Relaxed structures: P2/c LuTaO4(11-1) on I4/mmm Ca4Bi2O(001)

2 cells of LuTaO4(11-1) on 4 of Ca4Bi2O(001), with [101] along [1-10]; the film is strained by +1.8% and −2.6% in the plane and +0.8% along its normal. The learned potential PET-MAD placed the film on the substrate, for up to three pairs of terminations. DFT then relaxed up to 6 Å on each side of the interface, with the rest of the substrate held and the rest of the film rigid, and the same atoms of each slab alone.

The interface (24 Bi, 48 Ca, 24 Lu, 108 O and 24 Ta atoms), relaxed in r2SCAN+rVV10:
228
Lattice="4.7218 4.7218 0 -9.4436 9.4436 0 0 0 56" pbc="T T F"
Ca -0.003 4.722 7.123
Ca 4.719 4.722 7.123
Ca -4.724 9.444 7.123
Ca -0.003 9.444 7.123
Bi 2.355 2.361 7.267
Bi -2.367 7.083 7.267
Bi 2.355 7.083 7.267
Bi -2.367 11.805 7.267
Ca -0.001 2.36 9.649
Ca -2.363 4.721 9.648
O -0.001 4.72 9.585
Ca 2.358 4.721 9.648
O 4.721 4.72 9.585
Ca -4.722 7.082 9.649
Ca -0.001 7.082 9.649
Ca -7.085 9.443 9.648
O -4.723 9.442 9.585
Ca -2.363 9.443 9.648
O -0.001 9.442 9.585
Ca -4.722 11.803 9.649
Bi -2.361 2.361 11.967
Bi 2.361 2.361 11.967
Bi -7.083 7.083 11.967
Bi -2.361 7.083 11.967
Ca 0 0 12.339
Ca -4.722 4.722 12.339
Ca 0 4.722 12.339
Ca -4.722 9.444 12.339
Ca -2.361 2.361 15.197
Ca 2.361 2.361 15.197
Ca -7.083 7.083 15.197
Ca -2.361 7.083 15.197
Bi 0 0 15.568
Bi -4.722 4.722 15.568
Bi 0 4.722 15.568
Bi -4.722 9.444 15.568
O -2.361 2.361 17.884
Ca 0 2.361 17.884
O 2.361 2.361 17.884
Ca -2.361 4.722 17.884
Ca 2.361 4.722 17.884
O -7.083 7.083 17.884
Ca -4.722 7.083 17.884
O -2.361 7.083 17.884
Ca 0 7.083 17.884
Ca -7.083 9.444 17.884
Ca -2.361 9.444 17.884
Ca -4.722 11.805 17.884
Bi 0 0 20.201
Bi -4.722 4.722 20.201
Bi 0 4.722 20.201
Bi -4.722 9.444 20.201
Ca -2.361 2.361 20.572
Ca 2.361 2.361 20.572
Ca -7.083 7.083 20.572
Ca -2.361 7.083 20.572
Ca 0 0 23.43
Ca -4.722 4.722 23.43
Ca 0 4.722 23.43
Ca -4.722 9.444 23.43
Bi -2.361 2.361 23.801
Bi 2.361 2.361 23.801
Bi -7.083 7.083 23.801
Bi -2.361 7.083 23.801
O -0.012 9.453 25.92
O 0.006 0.015 26.006
Ca 0.009 2.38 26.086
Ca -2.362 4.742 26.089
Ca 2.401 4.766 26.098
Ca -4.738 7.038 26.091
Ca 0.025 7.125 26.101
Ca -7.113 9.412 26.126
Ca -2.354 9.422 26.113
Ca -4.712 11.807 26.133
O 0.055 4.735 26.162
O -4.739 9.4 26.174
Bi -2.337 2.483 28.375
Bi -2.317 7.033 28.429
Bi -6.987 11.774 28.483
Bi -2.476 11.764 28.527
Ca 0.049 4.806 28.723
Ca -4.752 9.317 28.695
Ca -0.128 0.274 28.979
Ca -4.781 4.832 29.052
O 0.691 1.269 30.98
O -0.901 8.637 30.978
O -4.702 8.957 30.984
O 3.098 4.033 31.171
O 0.12 4.843 31.228
O -4.154 6.179 31.194
O 2.198 6.741 31.417
Ta -6.908 11.431 31.604
Lu -1.788 6.571 31.753
O -7.061 7.427 31.803
Lu -3.143 10.17 31.933
O -4.982 11.445 31.906
Lu -0.722 2.916 31.956
O -2.47 4.508 32.095
Ta 1.817 5.135 32.125
Ta -5.203 7.527 32.074
Lu -4.174 13.533 32.145
Ta 0.363 9.042 32.343
O 1.46 3.081 32.835
O -7.076 9.935 32.773
O -0.066 7.274 32.892
O -3.183 7.971 32.916
O 3.813 5.524 33.111
O -0.925 10.289 33.076
O -5.452 7.993 34.019
O 1.513 5.448 34.075
O -3.38 10.331 34.1
O -0.918 3.256 34.162
O -3.992 13.027 34.24
O -1.718 5.98 34.301
O -3.859 4.292 34.569
Ta -3.53 8.341 34.858
O -6.25 11.442 34.859
Ta -1.209 1.238 34.953
Lu 0.088 6.949 35.024
Lu -6.972 9.399 34.959
Lu 1.387 3.38 35.118
Ta -2.055 4.451 35.239
Lu -5.731 5.839 35.199
O 0.611 1.354 35.325
O -1.725 8.496 35.285
Ta -4.447 11.524 35.268
O 3.125 4.434 35.947
O -3.946 6.824 35.901
O -2.408 2.456 36.003
O -4.657 9.546 36.023
O -0.102 4.815 36.113
O -7.178 7.214 36.096
O -2.335 4.871 37.165
O -0.117 7.275 37.24
O -7.2 9.636 37.24
O -4.696 11.954 37.165
O 1.547 2.886 37.34
O -0.813 9.969 37.34
O -0.688 1.271 37.978
Ta -0.366 5.273 38.013
Ta -7.448 7.634 38.013
O -3.049 8.353 37.978
Lu 3.274 3.957 38.127
Lu -3.808 6.318 38.127
Lu -2.512 2.705 38.251
Lu -4.872 9.788 38.251
Ta 1.131 1.385 38.364
O 1.453 5.392 38.403
O -5.63 7.753 38.403
Ta -1.23 8.467 38.364
O -0.789 3.777 39.043
O -3.15 10.86 39.043
O -1.478 6.468 39.135
O -8.561 8.829 39.135
O -3.98 4.148 39.213
O -6.341 11.231 39.213
O 0.877 1.774 40.284
O -1.484 8.857 40.284
O 3.095 4.178 40.359
O -3.988 6.539 40.359
O 2.399 6.872 40.459
O -4.684 9.233 40.459
Ta -4.236 4.537 41.132
O 0.163 5.256 41.097
O -6.92 7.617 41.097
Ta -6.597 11.619 41.132
Lu -0.596 3.221 41.247
Lu -2.957 10.304 41.247
Lu -1.66 6.691 41.37
Lu -8.743 9.052 41.37
O -2.417 4.656 41.522
Ta 1.982 5.37 41.484
Ta -5.101 7.731 41.484
O -4.778 11.738 41.522
O 0.063 7.763 42.162
O -7.02 10.124 42.162
O -0.768 1.051 42.332
O 1.734 3.371 42.254
O -5.349 5.732 42.254
O -3.129 8.134 42.332
O 1.728 5.76 43.404
O -5.355 8.121 43.404
O -0.775 3.441 43.478
O -3.136 10.524 43.478
O -1.513 6.168 43.604
O -3.874 13.25 43.604
Ta -1.014 1.451 44.244
O -3.697 4.556 44.212
Ta -3.375 8.534 44.244
O -6.058 11.639 44.212
Lu 0.247 7.224 44.376
Lu -6.836 9.585 44.376
Lu 1.527 3.636 44.502
Lu -5.556 5.997 44.502
Ta -1.89 4.661 44.642
Ta -4.25 11.743 44.642
O 0.786 1.55 44.668
O -1.575 8.633 44.668
O 3.285 4.716 45.335
O -3.798 7.077 45.335
O -2.107 2.659 45.37
O -4.468 9.741 45.37
O 0.022 5.091 45.53
O -7.061 7.452 45.53
O 1.615 3.14 46.618
O -2.259 5.036 46.551
O -5.467 5.501 46.618
O 0.214 7.535 46.596
O -6.869 9.896 46.596
O -4.62 12.119 46.551
Lu -2.278 2.859 47.537
Lu 3.379 4.168 47.54
Ta -0.25 5.458 47.509
Lu -3.704 6.529 47.54
Ta -7.332 7.819 47.509
Lu -4.639 9.942 47.537
O -0.534 1.515 47.585
O -2.895 8.598 47.585
Ta 1.422 1.573 47.65
Ta -0.939 8.656 47.65
O 1.574 5.632 48.029
O -5.508 7.993 48.029
O -1.373 6.732 48.395
O -8.456 9.093 48.395
O -0.722 3.993 48.467
O -3.083 11.076 48.467
O -4.36 4.608 48.776
O -6.721 11.69 48.776

The strained slab of P2/c LuTaO4(11-1) alone (24 Lu, 96 O and 24 Ta atoms), relaxed in r2SCAN+rVV10:
144
Lattice="4.7218 4.7218 0 -9.4436 9.4436 0 0 0 32" pbc="T T F"
O -1.068 8.337 7.031
O -8.15 10.698 7.03
O 2.356 6.639 7.349
O -4.727 9 7.349
O 3.021 3.882 7.413
O -4.062 6.243 7.413
O 0.057 4.989 7.78
O -7.026 7.35 7.78
Ta 0.222 9.038 8.149
Ta -6.86 11.399 8.149
O -2.53 4.388 8.239
O -4.891 11.471 8.239
Lu -0.805 3.049 8.264
Ta 1.892 5.159 8.288
Lu -1.728 6.454 8.275
Ta -5.191 7.52 8.288
Lu -8.81 8.814 8.275
Lu -3.166 10.132 8.264
O -0.816 0.867 9.226
O 1.406 3.076 9.184
O 0.012 7.477 9.19
O -3.177 7.95 9.226
O -7.071 9.838 9.191
O -0.955 10.158 9.184
O 1.61 5.52 10.256
O -5.472 7.881 10.256
O -0.966 3.248 10.402
O -1.637 5.923 10.45
O -3.327 10.331 10.402
O -3.998 13.006 10.45
Ta -1.187 1.245 11.133
O -3.88 4.365 11.103
Ta -3.548 8.328 11.133
O -6.241 11.448 11.103
Lu 0.119 6.994 11.28
Lu -6.964 9.355 11.28
Lu 1.391 3.409 11.398
Lu -5.692 5.77 11.399
Ta -2.075 4.455 11.523
Ta -4.436 11.537 11.523
O 0.623 1.362 11.557
O -1.738 8.445 11.557
O 3.138 4.466 12.179
O -3.945 6.827 12.179
O -2.343 2.459 12.26
O -4.704 9.542 12.26
O -0.079 4.851 12.36
O -7.162 7.212 12.36
O -2.321 4.881 13.428
O -4.682 11.964 13.428
O -0.102 7.285 13.503
O -7.185 9.646 13.503
O 1.562 2.896 13.603
O -0.799 9.979 13.603
O -0.673 1.28 14.241
O -3.034 8.363 14.241
Ta -0.351 5.283 14.276
Ta -7.433 7.644 14.276
Lu 3.289 3.967 14.39
Lu -3.793 6.328 14.39
Lu -2.497 2.715 14.514
Lu -4.858 9.798 14.514
Ta 1.146 1.395 14.628
Ta -1.215 8.477 14.628
O 1.468 5.402 14.666
O -5.615 7.763 14.666
O -0.774 3.787 15.306
O -3.135 10.87 15.306
O -1.464 6.478 15.398
O -8.546 8.839 15.398
O -3.966 4.158 15.476
O -6.327 11.241 15.476
O 0.892 1.784 16.547
O -1.469 8.867 16.547
O 3.11 4.188 16.622
O -3.973 6.548 16.622
O 2.414 6.882 16.723
O -4.669 9.243 16.723
Ta -4.221 4.546 17.395
O 0.178 5.266 17.361
O -6.905 7.627 17.361
Ta -6.582 11.629 17.395
Lu -0.581 3.231 17.51
Lu -2.942 10.314 17.51
Lu -1.645 6.701 17.633
Lu -8.728 9.062 17.633
Ta 1.997 5.38 17.747
Ta -5.086 7.741 17.747
O -2.402 4.666 17.785
O -4.763 11.748 17.785
O 0.078 7.773 18.425
O -7.005 10.134 18.425
O 1.749 3.381 18.517
O -5.334 5.742 18.517
O -0.753 1.061 18.596
O -3.114 8.144 18.596
O -0.76 3.451 19.741
O 1.743 5.77 19.667
O -5.34 8.131 19.667
O -3.121 10.534 19.741
O -1.498 6.178 19.867
O -3.859 13.26 19.867
Ta -0.999 1.461 20.508
O -3.683 4.566 20.475
Ta -3.36 8.544 20.508
O -6.043 11.649 20.475
Lu 0.262 7.234 20.639
Lu -6.821 9.595 20.639
Lu 1.542 3.646 20.766
Lu -5.541 6.007 20.766
O 0.801 1.56 20.931
Ta -1.875 4.671 20.905
O -1.56 8.643 20.931
Ta -4.236 11.753 20.905
O -2.092 2.668 21.633
O 3.3 4.726 21.598
O -3.783 7.087 21.598
O -4.453 9.751 21.633
O 0.037 5.101 21.793
O -7.046 7.462 21.793
O -2.244 5.046 22.814
O -4.605 12.129 22.814
O 1.63 3.15 22.881
O -5.452 5.511 22.881
O 0.229 7.545 22.859
O -6.854 9.906 22.859
O -0.52 1.525 23.848
Lu -2.263 2.869 23.8
Lu 3.394 4.178 23.803
Ta -0.235 5.468 23.772
Lu -3.689 6.539 23.803
Ta -7.318 7.829 23.772
O -2.88 8.608 23.848
Lu -4.624 9.951 23.8
Ta 1.437 1.583 23.913
Ta -0.924 8.666 23.913
O 1.589 5.642 24.293
O -5.494 8.003 24.293
O -0.707 4.003 24.73
O -1.358 6.742 24.658
O -8.441 9.103 24.658
O -3.068 11.086 24.73
O -4.345 4.617 25.04
O -6.706 11.7 25.04
